Relaxed surfaces of Ti4ON (I41md)

Miller indices refer to the conventional cell with roughly a = 7.0 Å, c = 6.0 Å. A slab's termination, or an adsorbate's site, needn't be the most stable one. Unless it was free, the lattice is the bulk crystal's, which may come from another functional.

A (210) slab (14 N, 14 O and 56 Ti atoms), relaxed in r2SCAN+rVV10 with the first 32 atoms held:
84
Lattice="6.0057 0 0 0 15.5847 0 0 0 25.6093" pbc="T T F"
Ti 1.468 10.268 10.744
Ti 4.502 10.269 10.744
Ti 3.001 12.745 11.107
Ti 5.973 12.744 11.108
Ti 2.97 4.399 11.384
Ti 6.003 4.398 11.385
Ti 1.499 6.874 11.748
Ti 4.471 6.875 11.749
N 1.475 3.117 12.025
O 4.492 3.117 12.025
O 2.991 10.909 12.025
N 5.98 10.909 12.025
Ti 1.499 14.944 12.303
Ti 4.471 14.944 12.302
Ti 2.97 1.835 12.666
Ti 6.003 1.836 12.666
Ti 3.001 9.073 12.943
Ti 5.973 9.074 12.943
Ti 4.502 11.55 13.307
Ti 1.468 11.55 13.307
N 2.977 0 13.584
O 5.994 0 13.584
O 1.49 7.792 13.584
N 4.478 7.792 13.584
Ti 1.468 4.034 13.86
Ti 4.502 4.035 13.861
Ti 3.001 6.511 14.224
Ti 5.973 6.51 14.225
Ti 2.97 13.75 14.501
Ti 6.003 13.749 14.502
Ti 1.499 0.641 14.865
Ti 4.471 0.641 14.866
O 1.476 4.57 7.468
Ti 4.533 0.891 7.743
N 2.994 12.524 7.729
Ti 1.448 0.891 7.768
Ti 0.04 3.378 7.894
Ti 2.915 3.421 7.939
Ti 2.978 10.777 8.434
Ti 0.007 10.841 8.535
Ti 1.494 13.407 8.463
Ti 4.496 13.432 8.471
O 4.5 9.459 8.737
N 1.463 9.459 8.762
O 3.002 1.556 8.883
N 5.975 1.564 8.919
Ti 1.498 5.614 9.126
Ti 4.454 5.465 9.318
Ti 0.01 8.171 9.495
Ti 2.953 8.165 9.501
Ti 3.002 15.369 9.921
Ti 5.971 15.372 9.966
Ti 1.475 2.246 10.177
Ti 4.497 2.266 10.156
N 2.974 6.267 10.425
O 5.99 6.259 10.423
O 1.488 14.027 10.44
N 4.479 14.026 10.447
N 1.468 12.475 15.149
O 2.993 4.648 15.196
N 5.981 4.644 15.198
O 4.502 12.474 15.152
Ti 1.504 8.689 15.42
Ti 4.468 8.657 15.448
Ti 6.004 11.135 15.665
Ti 2.975 11.167 15.705
Ti 3.003 2.714 16.095
Ti 5.971 2.747 16.104
Ti 4.504 5.422 16.315
Ti 1.477 5.346 16.44
N 2.983 9.356 16.701
O 5.977 9.368 16.71
N 4.48 1.479 16.844
O 1.486 1.459 16.858
Ti 5.947 0.071 17.037
Ti 1.52 13.158 17.093
Ti 4.444 13.224 17.096
Ti 3 0.137 17.221
Ti 0.031 7.524 17.716
Ti 2.942 7.551 17.763
Ti 1.496 10.011 17.851
Ti 4.451 10.018 17.859
N 1.479 6.382 18.057
O 2.966 13.982 18.05

A (312) slab (12 N, 12 O and 48 Ti atoms), relaxed in r2SCAN+rVV10 with the first 26 atoms held:
72
Lattice="5.7711 0 0 0.4787 14.2255 0 0 0 24.6485" pbc="T T F"
Ti 5.075 0.485 10.191
Ti 3.345 2.649 10.922
Ti 0.714 9.781 10.904
Ti 0.459 2.953 11.238
Ti 3.6 10.084 11.219
N 3.441 0.657 11.431
O 2.111 4.205 11.439
O 0.787 7.761 11.439
N 5.243 11.326 11.431
Ti 3.768 5.465 11.634
Ti 1.105 12.558 11.652
Ti 4.008 12.88 11.95
Ti 0.866 5.749 11.968
Ti 1.798 0.82 12.68
Ti 4.907 7.913 12.698
Ti 4.684 1.123 12.996
Ti 2.022 8.216 13.015
N 0.555 2.365 13.208
N 5.003 5.921 13.208
O 3.673 9.469 13.216
O 2.35 13.025 13.216
Ti 2.189 3.596 13.429
Ti 5.331 10.728 13.411
Ti 5.091 3.919 13.726
Ti 2.429 11.013 13.745
Ti 3.36 6.083 14.457
Ti 0.648 6.15 7.447
Ti 3.737 13.315 7.486
N 2.132 0.818 7.745
O 5.235 7.936 7.733
Ti 0.905 13.985 7.746
Ti 3.526 6.809 7.797
N 0.735 4.324 7.941
O 3.883 11.424 7.939
Ti 3.827 1.797 8.151
Ti 1.198 8.924 8.205
Ti 0.99 2.396 8.459
Ti 4.059 9.49 8.474
Ti 4.939 4.519 9.17
Ti 2.277 11.62 9.157
Ti 2.048 4.828 9.446
Ti 5.158 11.907 9.453
O 5.032 2.505 9.633
N 2.386 9.622 9.641
O 1.01 13.166 9.638
N 3.679 6.069 9.652
Ti 5.358 7.281 9.85
Ti 2.223 0.178 9.862
Ti 2.483 7.622 10.235
Ti 0.663 13.169 14.426
Ti 0.443 6.396 14.795
Ti 3.556 13.506 14.79
O 4.759 0.507 14.998
O 3.396 4.058 15.013
N 2.129 7.625 15.004
N 0.768 11.18 15.012
Ti 0.634 1.751 15.178
Ti 3.737 8.872 15.217
Ti 3.497 2.058 15.498
Ti 0.863 9.166 15.475
Ti 1.682 4.159 16.202
Ti 4.847 11.31 16.166
Ti 4.561 4.792 16.48
Ti 1.995 11.856 16.463
N 1.929 2.24 16.69
O 5.035 9.373 16.722
O 0.529 5.745 16.94
Ti 2.301 6.838 16.867
N 3.69 12.865 16.882
Ti 5.336 13.966 16.884
Ti 2.041 0.389 17.197
Ti 5.142 7.5 17.159

A (512) slab (18 N, 18 O and 72 Ti atoms), relaxed in r2SCAN+rVV10 with the first 40 atoms held:
108
Lattice="10.2685 0 0 -0.2691 11.4187 0 0 0 25.8835" pbc="T T F"
Ti 3.388 1.94 11.082
Ti 8.36 7.657 11.069
Ti 8.495 2.325 11.29
Ti 3.253 8.027 11.304
Ti 2.253 4.632 11.36
Ti 7.281 10.334 11.372
Ti 7.388 5.01 11.581
Ti 2.146 10.713 11.593
N 4.198 0.259 11.95
N 6.698 3.113 11.95
O 9.21 5.965 11.956
O 1.441 8.819 11.956
Ti 5.995 1.22 12.313
Ti 0.753 6.921 12.326
Ti 0.888 1.59 12.548
Ti 5.861 7.307 12.534
Ti 4.915 3.897 12.616
Ti 9.888 9.614 12.604
Ti 10.049 4.276 12.838
Ti 4.753 9.992 12.825
O 9.344 2.382 13.2
N 1.563 5.24 13.194
N 4.063 8.095 13.194
O 6.576 10.946 13.2
Ti 8.656 0.484 13.57
Ti 3.361 6.202 13.557
Ti 3.495 0.87 13.778
Ti 7.522 3.177 13.848
Ti 8.522 6.572 13.792
Ti 2.281 8.879 13.86
Ti 2.388 3.555 14.069
Ti 7.415 9.257 14.082
N 1.698 1.658 14.438
O 4.21 4.509 14.444
O 6.71 7.364 14.444
N 9.198 10.222 14.438
Ti 6.022 5.466 14.814
Ti 0.726 11.184 14.801
Ti 6.156 0.135 15.036
Ti 0.861 5.852 15.022
Ti 10.117 1.434 7.714
Ti 0.525 4.455 7.7
Ti 0.387 9.982 7.689
Ti 5.466 10.226 7.664
Ti 4.57 6.489 7.841
Ti 4.974 1.486 7.914
Ti 9.834 7.225 8.036
O 8.982 5.311 8.086
N 1.301 8.257 8.148
N 3.784 11.069 8.101
O 6.659 2.415 8.265
Ti 8.376 3.403 8.666
Ti 3.06 9.208 8.666
Ti 2.328 0.465 8.825
Ti 3.192 3.76 8.843
Ti 8.296 9.371 8.856
Ti 7.274 6.146 8.956
Ti 2.088 6.522 9.009
Ti 7.434 0.731 9.071
N 1.452 4.581 9.445
O 6.473 10.245 9.408
N 9.207 1.728 9.457
O 3.915 7.456 9.463
Ti 0.714 2.714 9.932
Ti 5.718 8.398 9.857
Ti 5.91 3.071 10.036
Ti 9.925 5.4 10.118
Ti 0.589 8.769 10.092
Ti 4.659 11.096 10.127
Ti 10.052 0.026 10.281
Ti 4.771 5.751 10.369
O 1.589 0.98 10.708
O 4.087 3.844 10.663
N 6.557 6.709 10.736
N 9.067 9.547 10.718
Ti 10.185 2.42 15.093
Ti 4.876 8.14 15.057
Ti 5.052 2.808 15.313
Ti 10.029 8.533 15.256
O 4.332 0.903 15.709
N 6.873 3.762 15.683
N 9.303 6.663 15.709
O 1.598 9.471 15.69
Ti 8.683 4.719 16.056
Ti 3.428 10.381 16.071
Ti 3.497 5.13 16.284
Ti 8.559 10.847 16.321
Ti 2.518 1.714 16.373
Ti 7.702 2.038 16.443
Ti 7.502 7.453 16.365
Ti 2.449 7.773 16.465
N 7.002 0.177 17.027
O 9.462 3.042 16.988
O 1.711 5.969 17.002
N 4.163 8.727 17.01
Ti 1.011 4.055 17.115
Ti 5.955 9.676 17.172
Ti 6.04 4.318 17.42
Ti -0.027 6.788 17.445
Ti 0.715 10.01 17.404
Ti 5.293 1.074 17.48
Ti 0.161 1.47 17.707
Ti 5.052 7.038 17.662
O 6.66 8.058 18.035
O 9.643 11.091 18.113
N 1.76 2.552 18.152
N 4.452 5.183 18.157
Ti 3.536 3.36 18.346

A (314) slab (18 N, 18 O and 72 Ti atoms), relaxed in r2SCAN+rVV10 with the first 48 atoms held:
108
Lattice="5.7711 0 0 2.6462 20.3695 0 0 0 28.1868" pbc="T T F"
O 1.014 5.543 11.693
N 5.216 15.731 11.681
Ti 3.973 14.138 12.041
Ti 5.551 3.946 12.066
Ti 2.666 4.37 12.177
Ti 6.859 14.561 12.151
N 3.893 7.931 12.302
O 8.109 18.112 12.313
Ti 0.919 1.303 12.441
Ti 5.144 11.481 12.466
Ti 3.821 1.72 12.576
Ti 2.242 11.911 12.551
O 2.577 0.128 12.934
N 6.778 10.315 12.922
Ti 5.536 8.723 13.282
Ti 3.989 18.9 13.307
Ti 2.65 9.146 13.392
Ti 6.874 19.325 13.418
N 5.455 2.515 13.543
O 3.9 12.697 13.554
Ti 0.936 6.065 13.707
Ti 5.128 16.257 13.682
Ti 3.805 6.496 13.792
Ti 2.259 16.674 13.817
N 2.57 4.9 14.163
O 6.785 15.082 14.175
Ti 1.327 3.308 14.522
Ti 5.551 13.485 14.548
Ti 4.212 3.731 14.633
Ti 2.666 13.909 14.659
O 5.462 7.282 14.795
N 3.893 17.47 14.784
Ti 2.498 0.65 14.948
Ti 6.69 10.842 14.923
Ti 5.367 1.081 15.033
Ti 3.821 11.259 15.058
O 2.577 9.667 15.416
N 6.778 19.854 15.404
Ti 1.342 8.07 15.789
Ti 5.536 18.262 15.763
Ti 4.228 8.494 15.899
Ti 2.65 18.685 15.873
O 1.254 1.867 16.036
N 5.455 12.054 16.024
Ti 2.482 5.427 16.163
Ti 6.707 15.604 16.189
Ti 5.384 5.844 16.299
Ti 3.805 16.035 16.274
O 4.992 19.544 7.533
O 5.229 1.194 8.067
Ti 6.584 20.202 8.397
Ti 1.053 0.195 8.494
O 6.558 14.025 8.788
Ti 7.818 17.615 8.916
Ti 4.902 18.018 8.873
O 3.669 16.344 9.032
Ti 2.371 14.818 9.627
Ti 5.307 15.188 9.656
N 6.516 18.776 9.842
Ti 5.14 1.87 9.981
O 2.353 8.606 10.028
Ti 6.445 12.608 10.13
Ti 2.262 2.226 10.233
Ti 3.592 12.165 10.174
O 5.222 10.922 10.288
N 0.983 0.736 10.449
Ti 8.182 19.532 10.837
Ti 3.944 9.379 10.869
Ti 6.885 9.773 10.9
Ti 5.295 19.969 10.947
O 3.912 3.198 10.96
N 2.312 13.369 11.06
Ti 3.584 16.904 11.21
Ti 6.46 17.302 11.292
Ti 5.143 6.723 11.42
Ti 2.237 7.203 11.388
N 2.579 14.432 16.646
O 4.139 4.261 16.652
Ti 7.119 12.832 16.89
Ti 2.918 2.661 17.025
Ti 4.233 13.325 17.037
Ti 5.802 3.093 17.138
N 1.256 6.639 17.265
O 5.442 16.809 17.271
Ti 2.545 10.146 17.403
Ti 5.363 10.574 17.417
Ti 6.657 20.36 17.417
Ti 1.147 0.446 17.565
O 2.553 19.215 17.894
Ti 2.935 7.419 18.127
N 4.173 9.05 18.076
Ti 7.149 17.573 18.242
Ti 5.785 7.851 18.263
Ti 4.263 18.075 18.369
N 2.808 1.248 18.504
Ti 4.103 4.732 18.638
Ti 2.424 14.992 18.574
Ti 1.159 5.164 18.658
Ti 5.379 15.463 18.805
N 5.72 3.646 19.316
Ti 4.504 1.998 19.365
Ti 1.576 2.469 19.503
N 7.057 16.066 19.875
Ti 8.25 19.652 19.888
Ti 5.299 20.182 19.923
Ti 2.996 16.983 20.512
N 4.164 18.606 20.526
Ti 5.876 17.49 20.642
